Relaxed crystal structures

CaCd2ZnSe4 (I-4), relaxed in r2SCAN+rVV10:
{"group": "I-4", "cell": {"a": 6.071, "c": 12.256}, "sites": [["Ca", "2a", 0, 0, 0], ["Cd", "2b", 0, 0, 0.5], ["Cd", "2c", 0, 0.5, 0.25], ["Zn", "2d", 0, 0.5, 0.75], ["Se", "8g", 0.2472, 0.2753, 0.864]]}
